Relaxed structures from a DFT study of these cases:
- interstitial Cl in TiAl3 (I4/mmm)
- a neutral Al vacancy in TiAl3 (I4/mmm); the lowest of the inequivalent Al sites
- Cl trapped at a vacancy of Al in TiAl3 (I4/mmm); the lowest of the inequivalent Al sites
- a neutral Ti vacancy in TiAl3 (I4/mmm)
- Cl trapped at a vacancy of Ti in TiAl3 (I4/mmm)
- Cl migration by the interstitial mechanism in TiAl3 (I4/mmm)

They can include metastable forms, forms that only their symmetry keeps from distorting, and reference structures, such as a clean host or a free molecule. Many lattices were held, and may come from another functional. Learned potentials proposed many of the starting structures, and made any amorphous part.

A supercell (81 Al, 1 Cl and 27 Ti atoms), relaxed in r2SCAN:
109
Lattice="-11.4657 0 0 0 11.4657 0 5.7329 -5.7329 -12.8346" pbc="T T T"
Ti -5.724 -1.914 -12.828
Ti 1.903 -1.915 -12.828
Ti -5.724 1.915 -12.827
Ti 1.903 1.915 -12.827
Ti -5.526 5.734 -12.739
Ti 1.706 5.733 -12.74
Al 3.823 -3.688 -12.446
Al 3.821 3.689 -12.446
Al -1.911 -3.799 -10.684
Al -3.813 -1.898 -10.688
Al -0.009 -1.899 -10.688
Al -5.709 0 -10.686
Al -1.911 0 -10.688
Al 1.887 0 -10.686
Al -3.813 1.899 -10.688
Al -0.009 1.899 -10.688
Al -1.911 3.8 -10.684
Al -3.775 5.734 -10.659
Al -0.047 5.732 -10.659
Al -5.685 -3.818 -10.64
Al 1.864 -3.817 -10.64
Al 3.822 -1.842 -10.607
Al 3.822 1.843 -10.608
Al -5.686 3.818 -10.64
Al 1.864 3.818 -10.64
Al 3.822 5.733 -10.556
Al -1.91 -1.908 -8.557
Ti -3.816 0 -8.555
Ti -0.005 0.001 -8.555
Al -1.911 1.909 -8.557
Al -5.724 -1.907 -8.537
Al 1.903 -1.906 -8.537
Ti -7.644 0 -8.547
Al -5.724 1.907 -8.537
Al 1.903 1.907 -8.537
Ti -7.643 3.818 -8.536
Ti -3.816 3.819 -8.545
Ti -0.006 3.819 -8.546
Al -5.721 5.733 -8.508
Al -1.911 5.733 -8.546
Al 1.899 5.733 -8.508
Ti -7.644 7.648 -8.536
Ti -3.815 7.647 -8.546
Ti -0.006 7.647 -8.546
Al -1.911 0 -6.451
Al -7.644 -1.924 -6.419
Al -3.832 -1.928 -6.438
Al 0.01 -1.927 -6.438
Al -5.76 -0.001 -6.443
Al 1.938 0.001 -6.442
Al -7.644 1.924 -6.419
Al -3.832 1.928 -6.438
Al 0.01 1.928 -6.438
Al -5.735 3.829 -6.415
Al -1.911 3.839 -6.423
Al 1.914 3.83 -6.415
Al -7.644 5.733 -6.415
Al -3.822 5.733 -6.41
Al 0 5.733 -6.41
Al -5.736 7.636 -6.415
Al -1.911 7.627 -6.423
Al 1.913 7.637 -6.415
Al -3.915 0 -4.429
Al 0.093 0 -4.428
Al -7.644 0 -4.283
Ti -9.524 1.932 -4.301
Ti -5.763 1.931 -4.302
Ti -1.911 1.984 -4.344
Al -7.644 3.838 -4.282
Al -3.843 3.84 -4.281
Al 0.021 3.84 -4.28
Ti -9.548 5.732 -4.281
Ti -5.739 5.733 -4.281
Ti -1.911 5.733 -4.277
Al -7.644 7.627 -4.282
Al -3.842 7.626 -4.28
Al 0.021 7.625 -4.28
Ti -9.525 9.534 -4.301
Ti -5.763 9.533 -4.302
Ti -1.91 9.481 -4.344
Al -1.912 0 -2.861
Al -9.557 0 -2.161
Al -5.731 0 -2.162
Al -7.644 1.917 -2.155
Al -3.874 1.935 -2.203
Al 0.053 1.936 -2.203
Al -9.546 3.839 -2.15
Al -5.741 7.628 -2.15
Al -7.644 9.549 -2.155
Al -3.875 9.53 -2.203
Al 0.052 9.53 -2.203
Al -5.741 3.839 -2.15
Al -1.911 3.781 -2.118
Al -7.644 5.733 -2.143
Al -3.806 5.733 -2.14
Al -0.015 5.733 -2.14
Al -9.547 7.627 -2.15
Al -1.911 7.685 -2.118
Cl -1.909 0 -0.767
Ti -7.643 0 -0.005
Al -9.507 1.955 -0.008
Al -5.78 1.954 -0.008
Ti -7.643 3.851 -0.002
Al -9.559 5.733 -0.006
Al -5.728 5.733 -0.006
Al -1.911 5.733 -0.009
Ti -7.643 7.615 -0.002
Al -9.507 9.512 -0.008
Al -5.779 9.512 -0.008

A supercell (81 Al, 1 Cl and 27 Ti atoms), relaxed in r2SCAN:
109
Lattice="-11.4657 0 0 0 11.4657 0 5.7329 -5.7329 -12.8346" pbc="T T T"
Al -3.8 -3.811 -12.817
Al 0.004 -3.811 -12.797
Ti -5.71 -1.908 -12.827
Ti -1.915 -1.901 -12.825
Ti 1.902 -1.875 -12.806
Al -3.816 0 -12.82
Al -0.018 0 -12.817
Ti -5.71 1.908 -12.827
Ti -1.915 1.902 -12.825
Ti 1.902 1.876 -12.806
Al -3.8 3.812 -12.817
Al 0.005 3.813 -12.797
Ti -1.898 5.733 -12.825
Ti -5.656 5.735 -12.716
Al 3.836 -3.709 -12.582
Al 3.836 3.711 -12.582
Al -1.897 -3.821 -10.695
Al 1.893 -3.812 -10.665
Al -3.811 -1.905 -10.691
Al -0.001 -1.906 -10.692
Al -5.715 0.001 -10.69
Al -1.912 0.001 -10.69
Al 1.897 0.001 -10.687
Al -3.812 1.906 -10.69
Al -0.001 1.907 -10.692
Al -1.896 3.822 -10.695
Al 1.893 3.814 -10.665
Al -3.783 5.734 -10.666
Al 0.008 5.733 -10.698
Al 3.829 5.733 -10.652
Al -5.697 -3.809 -10.649
Al 3.822 -1.87 -10.649
Al 3.823 1.871 -10.649
Al -5.697 3.811 -10.65
Al -5.746 -1.924 -8.578
Al -1.895 -1.928 -8.6
Ti 0.006 0.001 -8.568
Ti 3.803 0.001 -8.563
Al -5.746 1.925 -8.578
Al -1.895 1.929 -8.601
Ti -3.817 3.837 -8.567
Ti 0.01 3.831 -8.56
Ti 3.808 3.829 -8.557
Al -1.898 5.733 -8.56
Ti -3.816 7.629 -8.567
Ti 0.01 7.635 -8.56
Ti 3.808 7.636 -8.556
Al 1.902 -1.914 -8.545
Ti -3.821 0.001 -8.531
Al 1.902 1.915 -8.545
Al -5.738 5.733 -8.538
Al 1.905 5.733 -8.548
Al -1.78 0.001 -6.553
Al -3.821 -2.073 -6.539
Al -5.916 0 -6.545
Al -3.82 2.073 -6.539
Al -7.676 -1.938 -6.418
Al 0.007 -1.944 -6.433
Al 1.902 0.001 -6.416
Al -7.675 1.939 -6.418
Al 0.007 1.945 -6.433
Al -5.77 3.84 -6.421
Al 1.907 3.831 -6.414
Al -1.887 3.853 -6.428
Al -7.662 5.733 -6.415
Al -3.829 5.733 -6.426
Al 0.011 5.733 -6.418
Al -5.771 7.625 -6.421
Al -1.887 7.613 -6.429
Al 1.907 7.636 -6.414
Al -3.867 0 -5.205
Al -0.023 0.001 -4.363
Ti -5.689 -1.858 -4.285
Ti -1.979 -1.906 -4.314
Al -7.661 0 -4.268
Ti -5.688 1.857 -4.285
Ti -1.979 1.907 -4.314
Ti 1.885 1.909 -4.264
Al -7.643 3.802 -4.284
Al -0.009 3.83 -4.306
Al -3.843 3.85 -4.306
Ti -9.543 5.733 -4.285
Ti -5.759 5.734 -4.285
Ti -1.911 5.734 -4.28
Al -3.843 7.618 -4.307
Al -0.009 7.636 -4.306
Al -7.644 7.664 -4.284
Ti 1.884 9.559 -4.264
Al -3.397 0.001 -2.905
Al -9.537 0.001 -2.122
Al -5.818 0 -2.088
Al -7.647 1.922 -2.126
Al 0.079 2.018 -2.146
Al -3.91 2.207 -2.057
Al -1.874 3.834 -2.128
Al -9.524 3.851 -2.139
Al -5.807 3.884 -2.141
Al -7.675 5.734 -2.143
Al -3.822 5.734 -2.144
Al 0.013 5.733 -2.143
Al -9.524 7.616 -2.139
Al -5.808 7.584 -2.14
Al -1.873 7.634 -2.128
Al -3.91 9.259 -2.058
Al 0.079 9.45 -2.145
Al -7.647 9.545 -2.126
Cl -1.499 0.001 -1.522
Ti -3.754 0 -0.057
Al -1.893 5.733 -0.003

A supercell (81 Al, 1 Cl and 27 Ti atoms), relaxed in r2SCAN:
109
Lattice="-11.4657 0 0 0 11.4657 0 5.7329 -5.7329 -12.8346" pbc="T T T"
Al -3.823 -3.833 -12.809
Al 0.002 -3.833 -12.809
Al -3.825 3.785 -12.822
Al 0.004 3.785 -12.822
Ti -5.711 5.7 -12.833
Ti -1.911 5.704 -12.828
Ti 1.89 5.7 -12.833
Al 3.824 -3.977 -12.523
Al 3.822 0.01 -12.056
Al -5.684 -3.865 -10.659
Al 1.864 -3.865 -10.659
Al -1.911 -3.842 -10.701
Al -3.801 -1.948 -10.698
Al -0.021 -1.949 -10.698
Al -1.911 -0.016 -10.706
Al -3.802 1.909 -10.7
Al -0.019 1.91 -10.7
Al -5.694 3.81 -10.696
Al -1.911 3.807 -10.699
Al 1.872 3.81 -10.696
Al -3.804 5.707 -10.697
Al -0.017 5.707 -10.697
Al 3.822 -2.035 -10.586
Al -5.609 -0.016 -10.604
Al 1.788 -0.016 -10.604
Al 3.822 2.03 -10.594
Al 3.822 5.648 -10.64
Al -1.911 -1.922 -8.559
Ti -3.811 -0.008 -8.558
Ti -0.01 -0.008 -8.558
Ti 3.821 -0.007 -8.584
Al -1.911 1.904 -8.553
Ti -3.805 3.813 -8.553
Ti -0.016 3.813 -8.553
Al -1.911 5.725 -8.556
Ti -3.814 7.63 -8.564
Ti -0.007 7.63 -8.564
Ti 3.822 7.623 -8.562
Al -5.718 -1.928 -8.521
Al 1.896 -1.929 -8.521
Al -5.715 1.912 -8.526
Al 1.894 1.912 -8.526
Ti -7.644 3.811 -8.549
Al -5.72 5.713 -8.541
Al 1.898 5.713 -8.541
Al -7.644 -1.898 -6.437
Al -3.823 -1.91 -6.437
Al 0.001 -1.91 -6.437
Al -5.729 0.002 -6.427
Al -1.911 -0.012 -6.424
Al 1.907 0.003 -6.426
Al -7.644 1.905 -6.424
Al -3.808 1.906 -6.415
Al -0.014 1.906 -6.415
Al -5.734 3.813 -6.426
Al -1.911 3.832 -6.408
Al 1.912 3.814 -6.425
Al -7.643 5.728 -6.439
Al -3.828 5.746 -6.435
Al 0.007 5.746 -6.435
Al -5.742 7.648 -6.441
Al -1.91 7.648 -6.436
Al 1.92 7.648 -6.44
Al -3.852 3.865 -4.358
Al 0.03 3.865 -4.355
Ti -9.539 -1.893 -4.302
Ti -5.748 -1.893 -4.302
Ti -1.911 -1.917 -4.305
Al -7.644 0.004 -4.311
Al -3.809 -0.007 -4.312
Al -0.012 -0.007 -4.311
Ti -5.721 1.897 -4.279
Ti 1.898 1.898 -4.279
Al -7.644 3.795 -4.291
Ti -9.496 5.75 -4.331
Ti -5.791 5.75 -4.331
Ti -1.911 5.813 -4.29
Al -7.644 7.67 -4.32
Al -3.86 7.677 -4.342
Al 0.038 7.677 -4.342
Ti -1.911 1.928 -4.222
Al -4.13 5.821 -2.296
Al 0.31 5.823 -2.295
Al -9.539 3.771 -2.151
Al -5.75 3.772 -2.151
Al -9.487 7.707 -2.155
Al -5.799 7.707 -2.154
Al -1.91 7.797 -2.224
Al -3.859 9.563 -2.157
Al 0.038 9.562 -2.157
Al -9.481 -0.071 -2.141
Al -5.808 -0.073 -2.141
Al -1.911 -0.069 -2.119
Al -3.993 1.729 -2.142
Al 0.166 1.732 -2.141
Al -7.643 1.895 -2.136
Al -7.644 5.719 -2.148
Al -7.644 9.552 -2.144
Cl -1.916 3.093 -1.916
Al -1.909 5.365 -1.583
Ti -7.644 3.805 -0.006
Ti -3.747 3.815 -0.045
Ti -0.072 3.817 -0.042
Al -9.552 5.709 0.001
Al -5.735 5.709 0
Ti -7.644 7.625 -0.004
Ti -3.772 7.579 -0.03
Ti -0.047 7.579 -0.03
Al -1.91 9.536 -0.004

A supercell (80 Al, 1 Cl and 27 Ti atoms), relaxed in r2SCAN:
108
Lattice="-11.4657 0 0 0 11.4657 0 5.7329 -5.7329 -12.8346" pbc="T T T"
Ti 2.021 -2.021 -12.833
Al -1.911 -3.822 -10.699
Al -3.824 -1.91 -10.691
Al 0.004 -1.911 -10.69
Al -5.732 -0.003 -10.69
Al -1.911 -0.007 -10.71
Al 1.912 -0.003 -10.689
Al -3.829 1.911 -10.711
Al 0.008 1.912 -10.711
Al 3.822 1.912 -10.699
Al -5.733 3.825 -10.69
Al -1.91 3.829 -10.711
Al 1.911 3.825 -10.691
Al -3.825 5.733 -10.69
Al 0.003 5.732 -10.691
Al -5.696 -3.821 -10.567
Al 1.875 -3.824 -10.566
Al 3.823 -1.876 -10.566
Al 3.821 5.697 -10.567
Al -1.911 -1.907 -8.557
Ti -3.819 0.003 -8.565
Ti -0.002 0.003 -8.565
Al -5.729 1.911 -8.557
Al -1.911 1.911 -8.573
Al 1.908 1.912 -8.557
Ti -3.819 3.819 -8.565
Ti -0.003 3.819 -8.565
Al -1.91 5.729 -8.557
Al -5.723 -1.902 -8.506
Al 1.903 -1.903 -8.507
Ti -7.643 0.009 -8.541
Ti -7.643 3.814 -8.541
Al -5.723 5.724 -8.507
Al 1.902 5.723 -8.506
Ti -7.643 7.643 -8.539
Ti -3.812 7.644 -8.541
Ti -0.009 7.644 -8.541
Al -7.644 -1.909 -6.401
Al -3.821 -1.912 -6.417
Al -0.001 -1.912 -6.417
Al -5.733 0.001 -6.417
Al -1.91 -0.002 -6.433
Al 1.913 0.001 -6.417
Al -7.643 1.911 -6.417
Al -3.823 1.911 -6.433
Al 0.002 1.911 -6.433
Al -5.733 3.821 -6.417
Al -1.911 3.823 -6.433
Al 1.912 3.821 -6.417
Al -7.643 5.731 -6.401
Al -3.82 5.734 -6.417
Al 0 5.733 -6.417
Al -5.731 7.644 -6.401
Al -1.911 7.644 -6.417
Al 1.91 7.644 -6.4
Al -7.643 -0.004 -4.277
Al -3.831 -0.01 -4.327
Al 0.009 -0.009 -4.327
Ti -9.545 1.911 -4.292
Ti -5.741 1.911 -4.292
Ti -1.911 1.911 -4.294
Al -7.644 3.826 -4.276
Al -3.83 3.83 -4.326
Al 0.01 3.831 -4.327
Ti -9.551 5.735 -4.268
Ti -5.734 5.735 -4.268
Ti -1.911 5.742 -4.292
Al -7.643 7.644 -4.261
Al -3.825 7.644 -4.276
Al 0.005 7.643 -4.276
Ti -1.91 9.546 -4.292
Ti -9.551 9.552 -4.268
Ti -5.735 9.552 -4.268
Al -1.912 -0.036 -2.266
Al -3.857 1.909 -2.267
Al 0.036 1.912 -2.266
Al -1.909 3.858 -2.266
Al -9.557 0 -2.144
Al -5.73 -0.001 -2.143
Al -7.643 1.911 -2.134
Al -9.557 3.823 -2.143
Al -5.729 3.822 -2.143
Al -7.644 5.726 -2.123
Al -3.821 5.73 -2.143
Al 0.001 5.73 -2.143
Al -9.562 7.643 -2.123
Al -5.725 7.644 -2.123
Al -1.911 7.644 -2.134
Al -7.643 9.562 -2.123
Al -3.822 9.558 -2.142
Al 0 9.558 -2.143
Ti -7.643 0.013 0.001
Ti -3.717 0.106 0.001
Ti -0.108 0.11 0.001
Al -9.568 1.911 0.001
Al -5.719 1.911 0.001
Cl -1.91 1.908 0.001
Ti -0.105 3.717 0.001
Ti -7.643 3.81 0.001
Al -9.577 5.71 0.001
Al -5.71 5.71 0.001
Al -1.911 5.719 0.001
Ti -7.643 7.644 0.001
Ti -3.809 7.644 0.001
Ti -0.013 7.644 0.001
Al -9.577 9.578 0.001
Al -5.71 9.578 0.001
Al -1.911 9.57 0.001

A supercell (81 Al, 1 Cl and 26 Ti atoms), relaxed in r2SCAN:
108
Lattice="-11.4657 0 0 0 11.4657 0 5.7329 -5.7329 -12.8346" pbc="T T T"
Al -3.819 -3.82 -12.772
Al 0 -3.812 -12.82
Al 3.818 -3.818 -12.77
Ti -5.732 -1.88 -12.829
Ti -1.891 -1.891 -12.823
Ti 1.891 -1.892 -12.823
Al -3.812 -0.001 -12.82
Al 0 0 -12.817
Al 3.812 0 -12.82
Ti -5.733 1.879 -12.828
Ti -1.891 1.891 -12.823
Ti 1.891 1.89 -12.822
Al -3.817 3.818 -12.77
Al 0 3.812 -12.82
Al 3.818 3.818 -12.768
Ti -1.879 5.733 -12.829
Ti 1.879 5.732 -12.828
Al -5.732 -3.784 -10.708
Al -1.898 -3.81 -10.687
Al 1.897 -3.809 -10.687
Al -3.809 -1.898 -10.687
Al -0.001 -1.906 -10.679
Al 3.809 -1.897 -10.687
Al -5.733 0 -10.687
Al -1.906 -0.001 -10.679
Al 1.905 0 -10.679
Al -3.809 1.897 -10.687
Al 0.001 1.905 -10.679
Al 3.809 1.897 -10.686
Al -5.733 3.783 -10.708
Al -1.897 3.809 -10.687
Al 1.897 3.809 -10.686
Al -3.784 5.733 -10.708
Al 0 5.733 -10.687
Al 3.783 5.732 -10.708
Ti -3.824 -3.825 -8.565
Ti 3.825 -3.825 -8.566
Al -5.732 -1.911 -8.57
Al -5.733 1.91 -8.57
Ti -3.824 3.824 -8.566
Ti 3.824 3.824 -8.565
Al -5.733 5.733 -8.62
Al -1.91 5.733 -8.57
Al 1.91 5.732 -8.57
Al -1.911 -1.911 -8.549
Al 1.911 -1.911 -8.549
Ti -7.646 0 -8.544
Ti -3.819 0 -8.545
Ti 0 0 -8.536
Al -1.91 1.91 -8.549
Al 1.911 1.911 -8.548
Ti -0.001 3.819 -8.544
Ti 0 7.646 -8.545
Al -7.639 -1.915 -6.419
Al -3.826 -1.916 -6.42
Al 0 -1.908 -6.412
Al -5.733 0 -6.433
Al -1.908 0 -6.412
Al 1.908 0 -6.412
Al -7.64 1.915 -6.419
Al -3.826 1.915 -6.419
Al 0 1.908 -6.412
Al -5.733 3.826 -6.424
Al -1.915 3.826 -6.419
Al 1.916 3.826 -6.42
Al -7.639 5.733 -6.424
Al -3.826 5.733 -6.424
Al 0 5.732 -6.433
Al -5.733 7.639 -6.424
Al -1.916 7.64 -6.42
Al 1.915 7.64 -6.419
Al -7.614 0 -4.338
Al -3.851 0 -4.34
Al 0 0 -4.29
Ti -9.555 1.91 -4.257
Ti -5.732 1.923 -4.284
Ti -1.91 1.91 -4.257
Al -7.641 3.825 -4.282
Al -3.826 3.826 -4.282
Al 0.001 3.851 -4.338
Ti -9.543 5.733 -4.284
Ti -5.732 5.733 -4.287
Ti -1.923 5.732 -4.283
Al -7.639 7.64 -4.282
Al -3.825 7.641 -4.281
Al 0 7.614 -4.339
Ti -5.733 9.542 -4.284
Ti -9.555 9.556 -4.257
Ti -1.911 9.555 -4.257
Al -9.379 0.001 -2.227
Al -2.088 0 -2.229
Al 0.001 2.087 -2.227
Al 0 9.378 -2.229
Al -5.733 0 -2.147
Al -7.619 1.946 -2.113
Al -3.846 1.945 -2.113
Al -9.52 3.846 -2.113
Al -5.733 3.838 -2.14
Al -1.944 3.846 -2.113
Al -7.627 5.733 -2.14
Al -3.838 5.733 -2.139
Al 0 5.732 -2.147
Al -9.521 7.62 -2.113
Al -5.733 7.627 -2.14
Al -1.945 7.62 -2.112
Al -7.619 9.521 -2.113
Al -3.846 9.52 -2.112
Cl -0.004 -0.004 -0.96

A supercell (81 Al, 1 Cl and 26 Ti atoms), relaxed in r2SCAN:
108
Lattice="-11.4657 0 0 0 11.4657 0 5.7329 -5.7329 -12.8346" pbc="T T T"
Al -1.907 -3.804 -10.703
Al -3.824 -1.902 -10.7
Al 0 -1.902 -10.681
Al -5.738 0.003 -10.693
Al -1.906 -0.009 -10.701
Al 1.901 -0.001 -10.681
Al -3.813 1.891 -10.706
Al 0.008 1.905 -10.701
Al 3.802 1.906 -10.703
Al -5.728 3.763 -10.672
Al -1.892 3.812 -10.706
Al 1.901 3.823 -10.7
Al -3.764 5.727 -10.672
Al -0.004 5.737 -10.693
Al -5.712 -3.787 -10.607
Al 1.857 -3.81 -10.568
Al 3.809 -1.858 -10.569
Al 3.787 5.71 -10.607
Ti -3.823 -3.827 -8.567
Ti 3.826 -3.827 -8.572
Ti -3.819 0.001 -8.56
Al -5.732 1.902 -8.551
Al -1.912 1.911 -8.56
Ti -3.826 3.825 -8.582
Ti -0.002 3.818 -8.56
Ti 3.826 3.822 -8.567
Al -1.903 5.731 -8.55
Al -5.729 -1.896 -8.514
Al -1.916 -1.907 -8.548
Al 1.899 -1.9 -8.503
Ti -7.651 0.011 -8.533
Ti -0.005 0.004 -8.548
Al 1.906 1.915 -8.547
Al -5.729 5.728 -8.545
Al 1.895 5.727 -8.514
Ti -0.012 7.65 -8.533
Al -7.645 -1.906 -6.402
Al -3.824 -1.91 -6.417
Al -0.004 -1.907 -6.408
Al -5.734 0 -6.417
Al -1.912 -0.001 -6.422
Al 1.906 0.003 -6.408
Al -7.645 1.911 -6.417
Al -3.827 1.911 -6.431
Al 0 1.911 -6.421
Al -5.737 3.825 -6.426
Al -1.912 3.827 -6.431
Al 1.909 3.822 -6.417
Al -7.645 5.732 -6.412
Al -3.826 5.736 -6.426
Al -0.001 5.733 -6.417
Al -5.733 7.644 -6.412
Al -1.912 7.644 -6.417
Al 1.905 7.644 -6.402
Al -7.636 -0.002 -4.283
Al -3.838 -0.006 -4.32
Al 0.004 -0.005 -4.289
Ti -9.557 1.906 -4.266
Ti -5.744 1.917 -4.3
Ti -1.907 1.906 -4.262
Al -7.648 3.826 -4.286
Al -3.833 3.832 -4.331
Al 0.004 3.837 -4.319
Ti -9.551 5.733 -4.274
Ti -5.738 5.736 -4.286
Ti -1.918 5.744 -4.3
Al -7.645 7.644 -4.273
Al -3.827 7.648 -4.286
Al 0.002 7.635 -4.283
Ti -9.558 9.558 -4.251
Ti -5.734 9.551 -4.274
Ti -1.907 9.555 -4.266
Al -3.876 1.923 -2.265
Al -1.924 3.876 -2.265
Al -9.497 -0.006 -2.162
Al -1.946 -0.023 -2.226
Al 0.021 1.945 -2.226
Al -5.732 3.831 -2.153
Al -3.832 5.732 -2.153
Al 0.005 9.495 -2.162
Al -5.737 0.005 -2.141
Al -7.639 1.929 -2.131
Al -9.557 3.831 -2.134
Al -7.639 5.723 -2.133
Al -0.005 5.736 -2.141
Al -9.545 7.624 -2.128
Al -5.725 7.638 -2.133
Al -1.93 7.638 -2.131
Al -7.625 9.545 -2.128
Al -3.832 9.555 -2.134
Ti -7.643 0.013 0.001
Ti -3.752 0.122 0.001
Al -9.575 1.933 0.001
Al -5.739 1.922 0
Cl -2.033 2.029 0
Ti -3.743 3.742 0
Ti -7.637 3.824 0
Ti -0.123 3.753 0.001
Al -9.575 5.711 0.001
Al -5.715 5.714 0.001
Al -1.923 5.738 0.001
Ti -7.622 7.622 0
Ti -3.826 7.636 0.001
Ti -0.013 7.642 0
Al -9.504 9.503 0.001
Al -5.711 9.575 0.001
Al -1.935 9.573 0.001
Al -11.386 11.384 0.001
